Relaxed structures: SrH2S2

One point defect at a time was put into SrH2S2: H vacancy; S vacancy; Sr vacancy. The perfect cell has 45 atoms. Its lattice was held, and the atoms relaxed.

SrH2S2 (P-3m1), relaxed in r2SCAN+D3(BJ):
{"group": "P-3m1", "cell": {"a": 4.621, "c": 5.842}, "sites": [["H", "2d", "1/3", "2/3", 0.5348], ["S", "2d", "1/3", "2/3", 0.7644], ["Sr", "1a", 0, 0, 0]]}

A neutral H vacancy in SrH2S2 (P-3m1), 45-atom cell, spin-polarized, relaxed in r2SCAN+D3(BJ):
{"group": "R3m", "cell": {"a": 13.862, "c": 17.525}, "sites": [["H", "3a", 0, 0, 0.3745], ["H", "3a", 0, 0, 0.7123], ["H", "9b", 0.2166, 0.1083, 0.3997], ["H", "9b", 0.2171, 0.1086, 0.7365], ["H", "9b", 0.2207, 0.4415, 0.7322], ["H", "18c", 0.0006, 0.3384, 0.0438], ["S", "3a", 0, 0, 0.298], ["S", "3a", 0, 0, 0.6358], ["S", "3a", 0, 0, 0.9675], ["S", "9b", 0.2206, 0.1103, 0.4762], ["S", "9b", 0.221, 0.442, 0.8087], ["S", "9b", 0.2211, 0.1105, 0.813], ["S", "18c", 0.0001, 0.336, 0.9673], ["Sr", "9b", 0.11, 0.555, 0.5587], ["Sr", "9b", 0.1107, 0.2215, 0.5562], ["Sr", "9b", 0.1109, 0.2217, 0.2186]]}

A neutral H vacancy in SrH2S2 (P-3m1), 45-atom cell, spin-polarized, relaxed in rVV10:
{"group": "R3m", "cell": {"a": 13.937, "c": 17.367}, "sites": [["H", "3a", 0, 0, 0.3745], ["H", "3a", 0, 0, 0.7155], ["H", "9b", 0.2131, 0.1065, 0.3971], ["H", "9b", 0.2151, 0.1075, 0.7356], ["H", "9b", 0.2191, 0.4382, 0.7296], ["H", "18c", 0.0006, 0.3419, 0.0456], ["S", "3a", 0, 0, 0.2966], ["S", "3a", 0, 0, 0.6376], ["S", "3a", 0, 0, 0.9719], ["S", "9b", 0.2195, 0.1097, 0.4749], ["S", "9b", 0.2199, 0.4398, 0.8075], ["S", "9b", 0.2211, 0.1105, 0.8135], ["S", "18c", 0.0002, 0.3371, 0.9678], ["Sr", "9b", 0.1105, 0.221, 0.5566], ["Sr", "9b", 0.111, 0.222, 0.8945], ["Sr", "9b", 0.111, 0.222, 0.2164]]}

A neutral H vacancy in SrH2S2 (P-3m1), 45-atom cell, spin-polarized, relaxed in r2SCAN+rVV10:
{"group": "R3m", "cell": {"a": 13.863, "c": 17.515}, "sites": [["H", "3a", 0, 0, 0.3747], ["H", "3a", 0, 0, 0.7127], ["H", "9b", 0.2165, 0.1082, 0.3995], ["H", "9b", 0.2172, 0.1086, 0.7364], ["H", "9b", 0.2207, 0.4414, 0.7318], ["H", "18c", 0.0007, 0.3387, 0.044], ["S", "3a", 0, 0, 0.298], ["S", "3a", 0, 0, 0.636], ["S", "3a", 0, 0, 0.9679], ["S", "9b", 0.2205, 0.1103, 0.4761], ["S", "9b", 0.2209, 0.4419, 0.8085], ["S", "9b", 0.2211, 0.1105, 0.813], ["S", "18c", 0.0001, 0.3361, 0.9674], ["Sr", "9b", 0.11, 0.555, 0.5588], ["Sr", "9b", 0.1107, 0.2215, 0.5563], ["Sr", "9b", 0.1109, 0.2217, 0.2184]]}

A neutral S vacancy in SrH2S2 (P-3m1), 45-atom cell, relaxed in r2SCAN+D3(BJ):
{"group": "R3m", "cell": {"a": 13.862, "c": 17.525}, "sites": [["H", "3a", 0, 0, 0.3802], ["H", "3a", 0, 0, 0.7112], ["H", "3a", 0, 0, 0.9363], ["H", "9b", 0.2154, 0.1077, 0.7334], ["H", "9b", 0.2175, 0.435, 0.7412], ["H", "9b", 0.2193, 0.4387, 0.0688], ["H", "18c", 0.0026, 0.3429, 0.379], ["S", "3a", 0, 0, 0.3037], ["S", "3a", 0, 0, 0.6347], ["S", "9b", 0.2178, 0.4356, 0.8177], ["S", "9b", 0.2208, 0.4417, 0.4762], ["S", "9b", 0.2216, 0.4433, 0.1453], ["S", "18c", 0.0052, 0.3375, 0.636], ["Sr", "9b", 0.1033, 0.2066, 0.8943], ["Sr", "9b", 0.1104, 0.5552, 0.8929], ["Sr", "9b", 0.111, 0.2221, 0.5552]]}

A neutral S vacancy in SrH2S2 (P-3m1), 45-atom cell, relaxed in rVV10:
{"group": "R3m", "cell": {"a": 13.937, "c": 17.367}, "sites": [["H", "3a", 0, 0, 0.3821], ["H", "3a", 0, 0, 0.7126], ["H", "3a", 0, 0, 0.9384], ["H", "9b", 0.2129, 0.1064, 0.7314], ["H", "9b", 0.2169, 0.4339, 0.7394], ["H", "9b", 0.2188, 0.4376, 0.0664], ["H", "18c", 0.0036, 0.3445, 0.3811], ["S", "3a", 0, 0, 0.3042], ["S", "3a", 0, 0, 0.6347], ["S", "9b", 0.2176, 0.4352, 0.8174], ["S", "9b", 0.2212, 0.4424, 0.4756], ["S", "9b", 0.2216, 0.4431, 0.1443], ["S", "18c", 0.0053, 0.3373, 0.6368], ["Sr", "9b", 0.103, 0.2059, 0.8955], ["Sr", "9b", 0.1103, 0.5551, 0.893], ["Sr", "9b", 0.1111, 0.5555, 0.2212]]}

A neutral S vacancy in SrH2S2 (P-3m1), 45-atom cell, relaxed in r2SCAN+rVV10:
{"group": "R3m", "cell": {"a": 13.863, "c": 17.515}, "sites": [["H", "3a", 0, 0, 0.3804], ["H", "3a", 0, 0, 0.7114], ["H", "3a", 0, 0, 0.9368], ["H", "9b", 0.2151, 0.1075, 0.7332], ["H", "9b", 0.2173, 0.4347, 0.741], ["H", "9b", 0.2193, 0.4386, 0.0685], ["H", "18c", 0.0029, 0.3431, 0.3793], ["S", "3a", 0, 0, 0.3037], ["S", "3a", 0, 0, 0.6348], ["S", "9b", 0.2177, 0.4355, 0.8177], ["S", "9b", 0.2209, 0.4418, 0.4762], ["S", "9b", 0.2216, 0.4432, 0.1451], ["S", "18c", 0.0051, 0.3373, 0.6362], ["Sr", "9b", 0.1034, 0.2068, 0.8945], ["Sr", "9b", 0.1104, 0.5552, 0.8929], ["Sr", "9b", 0.111, 0.2221, 0.5551]]}

A neutral Sr vacancy in SrH2S2 (P-3m1), 45-atom cell, spin-polarized, relaxed in r2SCAN+D3(BJ):
44
Lattice="0 8.0032 5.8417 -6.931 4.0016 -5.8417 -6.931 -4.0016 5.8417" pbc="T T T"
H -4.948 2.843 -3.262
H -8.913 2.956 -3.262
H -6.854 6.233 -3.287
S -11.354 1.327 -1.651
S -2.385 1.517 -1.605
S -7.051 9.163 -1.611
S -6.936 1.358 -1.333
S -4.611 5.337 -1.313
S -9.246 5.356 -1.316
Sr -9.257 -0.01 0.029
Sr -4.509 0.117 -0.027
Sr -11.536 3.842 -0.04
Sr -4.768 8.07 -0.016
Sr -6.934 4.018 0.081
Sr -2.284 4.002 0.076
Sr -9.257 8.036 0.08
S -9.221 2.633 1.434
S -4.609 2.721 1.454
S -6.977 6.678 1.458
H -6.886 -1.418 2.699
H -11.702 6.636 2.705
H -2.247 6.79 2.718
H -4.677 2.6 2.788
H -9.296 2.73 2.77
H -6.842 6.667 2.792
H -7.055 1.212 3.233
H -11.533 1.272 3.189
H -2.25 1.395 3.186
H -4.458 5.318 3.248
H -9.306 5.456 3.225
H -6.972 9.404 3.169
S -6.886 1.337 4.559
S -9.268 5.287 4.555
S -4.653 5.392 4.574
Sr -6.936 4.001 5.997
S -6.932 -1.656 7.06
S -11.782 6.828 7.082
S -2.078 6.835 7.087
S -4.614 2.523 7.218
S -9.367 2.728 7.232
S -6.836 6.755 7.211
H -7.028 0.45 8.927
H -3.875 5.7 8.859
H -9.887 5.824 8.896

A neutral Sr vacancy in SrH2S2 (P-3m1), 45-atom cell, spin-polarized, relaxed in rVV10:
44
Lattice="0 8.0465 5.7889 -6.9685 4.0232 -5.7889 -6.9685 -4.0232 5.7889" pbc="T T T"
H -4.966 2.849 -3.234
H -8.931 2.986 -3.243
H -6.841 6.287 -3.244
S -11.425 1.317 -1.699
S -2.376 1.528 -1.606
S -7.096 9.228 -1.629
S -6.977 1.36 -1.321
S -9.29 5.391 -1.307
S -4.624 5.359 -1.289
Sr -11.597 3.831 -0.06
Sr -4.514 0.133 -0.013
Sr -4.818 8.124 -0.008
Sr -6.972 4.036 0.098
Sr -2.27 4.018 0.104
Sr -9.313 8.1 0.084
S -9.269 2.62 1.434
S -4.626 2.752 1.477
S -7.036 6.713 1.471
H -6.954 -1.414 2.703
H -11.767 6.642 2.702
H -2.27 6.843 2.737
H -4.703 2.587 2.818
H -9.394 2.73 2.777
H -6.868 6.718 2.815
H -2.206 1.398 3.133
H -7.001 9.492 3.117
H -11.616 1.241 3.15
H -7.137 1.249 3.176
H -4.503 5.331 3.194
H -9.338 5.463 3.154
S -6.911 1.358 4.508
S -9.323 5.284 4.497
S -4.7 5.437 4.531
Sr -9.335 8.017 5.8
Sr -6.978 4.024 5.975
S -6.953 -1.69 6.983
S -11.888 6.884 6.988
S -2.052 6.89 6.987
S -4.636 2.514 7.15
S -9.437 2.749 7.187
S -6.879 6.81 7.15
H -7.066 0.409 8.829
H -3.82 5.759 8.751
H -9.985 5.907 8.827

A neutral Sr vacancy in SrH2S2 (P-3m1), 45-atom cell, spin-polarized, relaxed in r2SCAN+rVV10:
44
Lattice="0 8.0038 5.8383 -6.9315 4.0019 -5.8383 -6.9315 -4.0019 5.8383" pbc="T T T"
H -4.948 2.85 -3.251
H -8.917 2.949 -3.251
H -6.86 6.243 -3.277
S -11.359 1.324 -1.646
S -2.382 1.515 -1.606
S -7.051 9.171 -1.606
S -6.936 1.359 -1.334
S -4.61 5.341 -1.314
S -9.248 5.356 -1.318
Sr -9.255 -0.012 0.03
Sr -4.51 0.118 -0.027
Sr -11.535 3.842 -0.037
Sr -4.769 8.071 -0.011
Sr -6.934 4.02 0.078
Sr -2.281 4.005 0.073
Sr -9.261 8.036 0.078
S -9.218 2.633 1.434
S -4.607 2.725 1.452
S -6.98 6.678 1.459
H -6.885 -1.423 2.702
H -11.706 6.641 2.707
H -2.239 6.788 2.719
H -4.678 2.601 2.788
H -9.294 2.731 2.771
H -6.845 6.659 2.795
H -7.051 1.21 3.223
H -11.533 1.282 3.182
H -2.257 1.395 3.179
H -4.457 5.318 3.239
H -9.312 5.459 3.218
H -6.974 9.394 3.161
S -6.881 1.338 4.55
S -9.27 5.285 4.55
S -4.655 5.395 4.566
Sr -6.936 4.001 5.989
S -6.933 -1.654 7.061
S -11.779 6.829 7.085
S -2.085 6.83 7.089
S -4.617 2.523 7.215
S -9.367 2.729 7.228
S -6.832 6.752 7.207
H -3.89 5.693 8.849
H -7.022 0.465 8.921
H -9.882 5.814 8.885
